Relaxed structures: P42/mbc PdSe(001) on I4/mmm K2HgO2(001)

1 cell of PdSe(001) on 9 of K2HgO2(001), with [010] along [010]; the film is strained by −0.7% and −0.7% in the plane and +1.1% along its normal. The learned potential PET-MAD placed the film on the substrate, for up to three pairs of terminations. DFT then relaxed up to 6 Å on each side of the interface, with the rest of the substrate held and the rest of the film rigid, and the same atoms of each slab alone.

The interface (27 Hg, 54 K, 54 O, 84 Pd and 84 Se atoms), relaxed in r2SCAN+rVV10:
303
Lattice="11.5679 0 0 0 11.5679 0 0 0 57.6" pbc="T T F"
K 1.935 1.931 6.562
K 5.791 1.931 6.562
K 9.646 1.931 6.562
K 1.935 5.787 6.562
K 5.791 5.787 6.562
K 9.646 5.787 6.562
K 1.935 9.643 6.562
K 5.791 9.643 6.562
K 9.646 9.643 6.562
O 0.008 0.003 6.983
O 3.864 0.003 6.983
O 7.72 0.003 6.983
O 0.008 3.859 6.983
O 3.864 3.859 6.983
O 7.72 3.859 6.983
O 0.008 7.715 6.983
O 3.864 7.715 6.983
O 7.72 7.715 6.983
Hg 0.004 0.003 8.957
Hg 3.86 0.003 8.957
Hg 7.716 0.003 8.957
Hg 0.004 3.859 8.957
Hg 3.86 3.859 8.957
Hg 7.716 3.859 8.957
Hg 0.004 7.715 8.957
Hg 3.86 7.715 8.957
Hg 7.716 7.715 8.957
O 3.851 -0.001 10.928
O 7.707 -0.001 10.928
O 11.563 -0.001 10.928
O 3.851 3.855 10.928
O 7.707 3.855 10.928
O 11.563 3.855 10.928
O 3.851 7.711 10.928
O 7.707 7.711 10.928
O 11.563 7.711 10.928
K 1.928 1.928 11.313
K 5.784 1.928 11.313
K 9.64 1.928 11.313
K 1.928 5.784 11.313
K 5.784 5.784 11.313
K 9.64 5.784 11.313
K 1.928 9.64 11.313
K 5.784 9.64 11.313
K 9.64 9.64 11.313
K 0 0 13.553
K 3.856 0 13.553
K 7.712 0 13.553
K 0 3.856 13.553
K 3.856 3.856 13.553
K 7.712 3.856 13.553
K 0 7.712 13.553
K 3.856 7.712 13.553
K 7.712 7.712 13.553
O 1.928 1.928 13.944
O 5.784 1.928 13.944
O 9.64 1.928 13.944
O 1.928 5.784 13.944
O 5.784 5.784 13.944
O 9.64 5.784 13.944
O 1.928 9.64 13.944
O 5.784 9.64 13.944
O 9.64 9.64 13.944
Hg 1.928 1.928 15.93
Hg 5.784 1.928 15.93
Hg 9.64 1.928 15.93
Hg 1.928 5.784 15.93
Hg 5.784 5.784 15.93
Hg 9.64 5.784 15.93
Hg 1.928 9.64 15.93
Hg 5.784 9.64 15.93
Hg 9.64 9.64 15.93
O 1.928 1.928 17.916
O 5.784 1.928 17.916
O 9.64 1.928 17.916
O 1.928 5.784 17.916
O 5.784 5.784 17.916
O 9.64 5.784 17.916
O 1.928 9.64 17.916
O 5.784 9.64 17.916
O 9.64 9.64 17.916
K 0 0 18.307
K 3.856 0 18.307
K 7.712 0 18.307
K 0 3.856 18.307
K 3.856 3.856 18.307
K 7.712 3.856 18.307
K 0 7.712 18.307
K 3.856 7.712 18.307
K 7.712 7.712 18.307
K 1.928 1.928 20.547
K 5.784 1.928 20.547
K 9.64 1.928 20.547
K 1.928 5.784 20.547
K 5.784 5.784 20.547
K 9.64 5.784 20.547
K 1.928 9.64 20.547
K 5.784 9.64 20.547
K 9.64 9.64 20.547
O 11.566 0.024 20.782
O 11.566 3.866 20.812
O 7.683 7.714 20.811
O 11.566 7.729 20.828
O 3.876 11.566 20.847
O 3.874 7.666 21.05
O 7.674 0.039 21.108
O 3.861 3.927 21.24
O 7.719 3.796 21.291
Hg 11.559 11.43 22.735
Hg 3.841 0.033 22.82
Hg 11.553 3.763 22.77
Hg 0.046 7.704 22.795
Hg 7.741 7.698 22.779
Hg 3.883 7.7 23.022
Hg 7.666 0.084 23.078
Hg 3.938 4.517 23.122
Hg 7.606 3.335 23.204
O 11.523 3.641 24.719
O 0.075 7.644 24.739
O 7.853 7.643 24.719
O 11.541 11.264 24.669
O 3.779 0.112 24.766
O 3.871 7.975 24.989
O 4.053 4.909 25.096
O 7.787 11.505 25.066
O 7.456 3.049 25.207
K 9.843 5.891 25.227
K 10.014 1.622 25.3
K 1.63 1.494 25.426
K 9.645 9.51 25.351
K 1.865 9.583 25.419
K 1.461 5.575 25.489
K 4.774 2.387 25.551
K 6.576 5.625 25.562
K 5.713 9.764 25.703
Pd 7.348 1.32 26.542
Pd 3.976 6.6 26.487
Pd 8.72 3.517 27.366
Pd 11.432 4.068 28.147
Se 3.613 8.442 28.114
Se 7.577 11.061 28.167
Se 10.284 8.724 28.342
Se 0.919 10.906 28.292
Se 1.788 2.557 28.368
Se 4.442 5.199 28.416
Se 9.353 5.595 28.375
Se 6.628 2.728 28.474
Pd 1.154 8.489 28.525
Pd 10.033 11.132 28.49
Se 4.251 0.273 28.582
Pd 4.175 2.75 28.624
Se 6.885 7.772 28.61
Se 10.118 1.984 28.736
Pd 6.912 5.316 28.692
Se 1.119 6.066 28.739
Pd 5.063 8.239 30.16
Pd 8.744 8.206 30.175
Pd 2.409 11.448 30.16
Pd 6.088 11.396 30.164
Pd 8.25 2.357 30.288
Pd 2.964 5.707 30.269
Pd 0.382 2.344 30.362
Pd 10.844 5.753 30.359
Se 4.269 0.286 31.766
Se 6.883 7.827 31.779
Se 10.067 1.989 31.888
Se 1.147 6.132 31.877
Pd 4.288 2.729 31.989
Se 6.707 2.953 32.022
Se 4.497 5.164 32.024
Pd 6.912 5.381 31.983
Pd 1.143 8.555 32.036
Se 10.263 8.707 31.998
Se 0.9 10.975 31.998
Pd 10.025 11.129 32.042
Se 1.874 2.786 32.23
Se 9.329 5.33 32.217
Se 3.579 8.559 32.168
Se 7.583 11.123 32.17
Pd 1.423 0.97 33.782
Pd 7.207 1.397 33.781
Pd 9.878 3.525 33.781
Pd 1.293 4.595 33.782
Pd 3.972 6.724 33.782
Pd 9.741 7.143 33.781
Pd 7.072 9.337 33.782
Pd 4.099 10.344 33.783
Se 1.826 2.802 35.372
Se 9.338 5.315 35.374
Se 3.557 8.55 35.379
Se 7.609 11.138 35.377
Pd 1.11 8.519 35.545
Se 10.242 8.728 35.541
Se 0.928 10.959 35.544
Pd 10.059 11.166 35.544
Pd 4.255 2.749 35.564
Se 6.693 2.93 35.57
Se 4.469 5.187 35.568
Pd 6.908 5.363 35.571
Se 4.29 0.302 35.737
Se 10.109 2.029 35.74
Se 1.06 6.092 35.741
Se 6.88 7.816 35.737
Pd 8.278 2.437 37.332
Pd 0.329 2.575 37.333
Pd 10.839 5.545 37.333
Pd 2.892 5.698 37.331
Pd 8.707 8.227 37.329
Pd 5.082 8.359 37.332
Pd 6.087 11.337 37.331
Pd 2.46 11.465 37.334
Se 4.292 0.302 38.93
Se 10.107 2.031 38.925
Se 1.062 6.092 38.926
Se 6.882 7.816 38.924
Pd 4.258 2.751 39.103
Se 6.697 2.932 39.099
Se 4.468 5.187 39.097
Pd 6.907 5.369 39.094
Pd 1.108 8.523 39.118
Se 10.241 8.728 39.12
Se 0.927 10.96 39.12
Pd 10.059 11.169 39.121
Se 1.828 2.802 39.293
Se 9.337 5.314 39.29
Se 3.557 8.55 39.287
Se 7.608 11.136 39.289
Pd 1.423 0.97 40.886
Pd 7.207 1.397 40.885
Pd 9.878 3.525 40.885
Pd 1.293 4.595 40.885
Pd 3.972 6.724 40.885
Pd 9.741 7.143 40.884
Pd 7.072 9.337 40.886
Pd 4.099 10.344 40.886
Se 1.826 2.802 42.475
Se 9.338 5.315 42.478
Se 3.557 8.55 42.482
Se 7.609 11.138 42.48
Pd 1.11 8.519 42.648
Se 10.242 8.728 42.644
Se 0.928 10.959 42.647
Pd 10.059 11.166 42.647
Pd 4.255 2.749 42.667
Se 6.693 2.93 42.673
Se 4.469 5.187 42.671
Pd 6.908 5.363 42.674
Se 4.29 0.302 42.84
Se 10.109 2.029 42.843
Se 1.06 6.092 42.844
Se 6.88 7.816 42.84
Pd 8.278 2.437 44.435
Pd 0.329 2.575 44.436
Pd 10.839 5.545 44.436
Pd 2.892 5.698 44.435
Pd 8.707 8.227 44.433
Pd 5.082 8.359 44.435
Pd 6.087 11.337 44.434
Pd 2.46 11.465 44.437
Se 4.298 0.349 45.981
Se 10.106 2.034 46.02
Se 1.063 6.087 46.021
Se 6.874 7.774 45.976
Pd 4.264 2.76 46.223
Se 6.709 2.933 46.2
Se 4.459 5.193 46.199
Pd 6.902 5.364 46.218
Pd 1.104 8.525 46.196
Se 10.244 8.733 46.237
Se 0.92 10.955 46.232
Pd 10.059 11.167 46.196
Se 3.55 8.594 46.332
Se 7.615 11.104 46.334
Se 1.823 2.755 46.417
Se 9.344 5.362 46.417
Pd 7.223 1.365 47.946
Pd 3.936 6.764 47.941
Pd 7.098 9.235 47.883
Pd 4.064 10.457 47.889
Pd 1.409 0.916 48.047
Pd 9.896 3.539 47.97
Pd 1.265 4.575 47.969
Pd 9.754 7.197 48.05
Se 3.473 8.679 49.458
Se 7.687 11.008 49.456
Pd 4.175 2.72 49.588
Se 1.743 2.806 49.613
Se 9.423 5.305 49.615
Pd 6.992 5.403 49.593
Se 6.633 2.983 49.727
Se 4.527 5.143 49.719
Pd 1.033 8.486 49.668
Pd 10.121 11.197 49.681
Se 4.063 0.335 49.886
Se 10.354 2.092 49.912
Se 0.797 6.021 49.904
Se 7.12 7.788 49.88
Se 10.201 8.729 49.934
Se 0.957 10.955 49.926
Pd 8.191 1.456 50.682
Pd 2.958 6.656 50.68
Pd 5.192 8.533 51.056
Pd 5.978 11.11 51.06

The strained slab of P42/mbc PdSe(001) alone (84 Pd and 84 Se atoms), relaxed in r2SCAN+rVV10:
168
Lattice="11.5679 0 0 0 11.5679 0 0 0 38.4" pbc="T T F"
Pd 2.904 7.51 7.332
Pd 8.352 3.827 7.758
Se 4.433 5.767 7.914
Pd 11.287 4.326 8.065
Se 9.369 6.018 8.051
Pd 6.459 1.83 8.222
Se 1.694 2.851 8.151
Pd 6.901 6.153 8.166
Se 10.228 8.978 8.21
Se 0.825 11.236 8.191
Se 7.55 11.252 8.283
Se 4.212 0.857 8.447
Se 1.119 6.302 8.495
Se 6.804 8.572 8.47
Pd 9.972 11.351 8.541
Se 10.018 2.215 8.585
Pd 4.044 3.319 8.611
Se 3.487 9.385 8.667
Pd 1.015 8.895 8.828
Se 6.419 4.013 9.208
Pd 2.983 5.769 10.015
Pd 2.378 0.114 10.066
Pd 8.713 8.392 10.058
Pd 0.362 2.493 10.176
Pd 10.739 6.042 10.17
Pd 5.988 11.475 10.188
Pd 8.262 2.498 10.253
Pd 5.103 8.617 10.277
Se 1.144 6.113 11.683
Se 6.936 7.857 11.721
Se 4.208 0.384 11.771
Se 10.111 2.003 11.794
Se 4.469 5.247 11.877
Pd 1.144 8.554 11.854
Se 10.262 8.703 11.899
Se 0.894 10.989 11.896
Pd 10.014 11.136 11.875
Pd 4.264 2.816 11.975
Pd 6.908 5.448 12.039
Se 1.842 2.812 12.126
Se 6.701 3.002 12.06
Se 9.341 5.36 12.117
Se 7.557 11.142 12.103
Se 3.564 8.572 12.157
Pd 1.428 0.982 13.708
Pd 7.212 1.408 13.706
Pd 9.883 3.537 13.706
Pd 1.299 4.606 13.707
Pd 3.977 6.736 13.707
Pd 9.746 7.154 13.706
Pd 7.077 9.348 13.707
Pd 4.104 10.355 13.708
Se 1.831 2.813 15.297
Se 9.343 5.327 15.3
Se 3.562 8.561 15.304
Se 7.614 11.149 15.302
Pd 4.261 2.76 15.489
Se 6.699 2.941 15.495
Se 4.475 5.198 15.493
Pd 6.913 5.374 15.495
Pd 1.115 8.531 15.47
Se 10.248 8.739 15.466
Se 0.933 10.97 15.469
Pd 10.064 11.177 15.469
Se 4.296 0.313 15.662
Se 10.114 2.041 15.665
Se 1.065 6.103 15.666
Se 6.885 7.827 15.662
Pd 8.284 2.448 17.257
Pd 0.335 2.586 17.258
Pd 10.844 5.556 17.258
Pd 2.898 5.71 17.256
Pd 8.713 8.238 17.254
Pd 5.088 8.37 17.257
Pd 6.092 11.348 17.256
Pd 2.465 11.476 17.259
Se 10.112 2.042 18.85
Se 6.887 7.828 18.849
Se 4.297 0.313 18.855
Se 1.067 6.103 18.851
Pd 4.264 2.762 19.028
Se 6.702 2.943 19.024
Se 4.473 5.198 19.022
Pd 6.912 5.38 19.019
Pd 1.114 8.535 19.043
Se 10.246 8.739 19.045
Se 0.932 10.971 19.045
Pd 10.064 11.181 19.046
Se 1.833 2.813 19.218
Se 9.342 5.325 19.215
Se 3.563 8.562 19.212
Se 7.613 11.147 19.214
Pd 1.428 0.982 20.811
Pd 7.212 1.408 20.81
Pd 9.883 3.537 20.81
Pd 1.299 4.606 20.81
Pd 3.977 6.736 20.81
Pd 9.746 7.154 20.809
Pd 7.077 9.348 20.811
Pd 4.104 10.355 20.811
Se 1.831 2.813 22.4
Se 9.343 5.327 22.403
Se 3.562 8.561 22.407
Se 7.614 11.149 22.405
Pd 4.261 2.76 22.592
Se 6.699 2.941 22.598
Se 4.475 5.198 22.596
Pd 6.913 5.374 22.599
Pd 1.115 8.531 22.573
Se 10.248 8.739 22.569
Se 0.933 10.97 22.572
Pd 10.064 11.177 22.572
Se 4.296 0.313 22.765
Se 10.114 2.041 22.769
Se 1.065 6.103 22.769
Se 6.885 7.827 22.765
Pd 8.284 2.448 24.36
Pd 0.335 2.586 24.361
Pd 10.844 5.556 24.361
Pd 2.898 5.71 24.36
Pd 8.713 8.238 24.358
Pd 5.088 8.37 24.36
Pd 6.092 11.348 24.359
Pd 2.465 11.476 24.362
Se 4.303 0.36 25.906
Se 10.111 2.045 25.945
Se 1.068 6.098 25.946
Se 6.879 7.785 25.901
Pd 4.269 2.772 26.148
Se 6.714 2.944 26.125
Se 4.465 5.204 26.124
Pd 6.907 5.376 26.143
Pd 1.11 8.536 26.121
Pd 10.064 11.178 26.121
Se 10.249 8.744 26.163
Se 0.926 10.966 26.157
Se 1.828 2.766 26.343
Se 9.349 5.373 26.342
Se 3.556 8.605 26.257
Se 7.62 11.115 26.259
Pd 7.103 9.246 27.808
Pd 4.069 10.468 27.814
Pd 7.229 1.376 27.871
Pd 9.902 3.551 27.895
Pd 1.27 4.587 27.894
Pd 3.941 6.775 27.866
Pd 1.414 0.927 27.972
Pd 9.76 7.208 27.975
Se 3.478 8.69 29.383
Se 7.692 11.02 29.381
Pd 4.181 2.732 29.513
Se 1.748 2.817 29.538
Se 9.429 5.316 29.54
Pd 6.997 5.414 29.518
Se 4.533 5.155 29.644
Pd 1.039 8.497 29.593
Pd 10.127 11.208 29.606
Se 6.639 2.995 29.652
Se 4.068 0.346 29.811
Se 10.359 2.103 29.837
Se 0.802 6.032 29.829
Se 7.126 7.8 29.805
Se 10.206 8.74 29.859
Se 0.962 10.967 29.851
Pd 8.197 1.467 30.608
Pd 2.963 6.668 30.605
Pd 5.197 8.544 30.982
Pd 5.983 11.121 30.985
